Relaxed point defects in RaBiAgTe3 (Cmcm)

Each is one defect in a periodic cell, named by the atoms that it adds and removes. Nearby atoms may have rearranged, and its site needn't be the most stable one. Unless it was free, the lattice is the bulk crystal's, which may come from another functional.

One Ra vacancy (Ag10Bi10Ra9Te30), relaxed in r2SCAN+rVV10:
59
Lattice="0 0 11.6633 -11.6353 -7.4468 0 0 -14.8937 11.6633" pbc="T T T"
Ag -9.33 -8.053 2.893
Te -6.965 -6.369 2.91
Ra -4.589 -3.664 2.956
Te -9.324 -9.563 5.277
Te -4.671 -9.541 5.297
Te -2.304 -2.129 5.274
Bi -11.616 -7.437 5.712
Bi -7.097 -7.539 5.829
Bi -2.388 -7.445 5.855
Te -4.701 -5.355 6.356
Te 0.001 -5.307 6.357
Ag -0.046 -6.934 8.584
Ra -2.384 -3.807 8.597
Ra -9.332 -11.257 8.702
Ra -4.613 -11.183 8.715
Te -6.992 -8.557 8.744
Ag -9.324 -6.921 8.713
Te -0.004 -1.128 8.676
Te -9.341 -15.865 8.845
Ag -6.956 -14.34 8.757
Te -2.354 -8.44 8.837
Ag -4.719 -6.863 8.756
Te -2.325 -12.855 11.124
Te -4.723 -5.246 11.126
Te -6.94 -12.715 11.159
Te -0.333 -4.899 11.31
Bi -4.747 -14.599 11.607
Bi -11.419 -7.676 11.578
Bi -7.028 -7.451 11.684
Bi -9.235 -15.165 11.807
Bi -2.546 -7.253 11.83
Te -1.819 -2.612 12.129
Te -7.014 -17.047 12.207
Te -9.175 -9.603 12.169
Te -0.008 -9.503 12.212
Te -4.679 -9.511 12.264
Te -11.629 -21.282 14.5
Ag -2.18 -15.595 14.529
Te -4.564 -13.983 14.525
Ra -9.325 -18.588 14.626
Ag -7.119 -15.321 14.592
Te -9.421 -13.681 14.608
Ra -2.332 -11.125 14.624
Ag -0.02 -8.001 14.607
Ag -4.504 -7.859 14.634
Ra -6.994 -11.15 14.681
Te -2.2 -6.216 14.662
Te -6.975 -16.983 16.92
Te -0.022 -9.531 16.978
Bi -9.309 -14.743 17.395
Bi -4.561 -15.077 17.56
Te -9.35 -20.245 18.008
Te -2.311 -12.822 18.029
Te -6.974 -12.79 18.064
Ra -7.049 -18.659 20.315
Te -4.67 -16.019 20.403
Ag -2.309 -14.386 20.405
Ra -0.026 -11.176 20.386
Te -9.317 -20.25 22.753
